Computed properties of Cs2SnBr3ClI2 (Fmm2)

This crystal was derived from Cs2SnBr4I2 (Immm; itself a constructed crystal) by replacing 25% of the Br by Cl in an ordered pattern.

r2SCAN: meta-GGA DFT (our DFT code), gave the structure
HSE06: hybrid DFT (VASP), at the r2SCAN geometry
PBEsol: plane-wave DFT (our DFT code), relaxed for itself
r2SCAN+D3(BJ)-ATM+SOC: meta-GGA DFT (our DFT code), relaxed for itself

Computing times, on virtual CPUs of a shared AMD EPYC server
Method | k-points | One run
r2SCAN (our DFT code) | 4×4×4 | 1.7 min on 1 CPU
PBEsol (our DFT code) | 4×4×4 | 55 s on 1 CPU
r2SCAN+D3(BJ)-ATM+SOC (our DFT code) | 4×4×4 | 1.8 min on 2 CPUs
TASK (VASP) | 4×4×4 | not given
HSE06 (VASP) | 2×2×2 | not given
One run is the wall time to compute the 9-atom cell from scratch, at fixed geometry with those k-points, plus any analysis of its bands, orbitals and charges, which differs between methods.

The formation energy's elemental references include the Br2 molecule and the I2 molecule.

The crystal is orthorhombic (Fmm2). Its primitive cell in POSCAR format:
Cs2SnBr3ClI2
1.0
-4.0132 4.0132 5.4603
4.0132 -4.0132 5.4603
4.0504 4.0504 -5.4603
Cl Br Sn I Cs
1 3 1 2 2
Direct
0.2204 0.2796 0.5
0.7688 0.7312 0.5
0.7717 0.2667 0.0384
0.2333 0.7283 0.9616
0.0022 0.4978 0.5
0.2615 0.7595 0.5
0.7405 0.2385 0.5
0.2508 0.2492 0
0.7508 0.7492 0

Sn has 3 Br at 2.64 to 2.65, 1 Cl at 2.48 and 2 I at 2.85 Å.

At 0 K, r2SCAN finds a vibration that is very soft or unstable.

Property | r2SCAN | HSE06 | PBEsol | r2SCAN+D3(BJ)-ATM+SOC
Band gap (eV) | 1.23 | 1.85 | 0.70 | 0.97
Formation energy (eV/atom) | −1.488 | n/a | −1.345 | −1.556
Volume per atom (Å³) | 39.45 | n/a | 37.34 | 38.18
Harmonic-mean electron mass (m_e) | 0.384 | n/a | 0.302 | n/a

In r2SCAN the gap is direct; the valence edge is mainly I p and Br p; the conduction edge is mainly Sn s and Br p.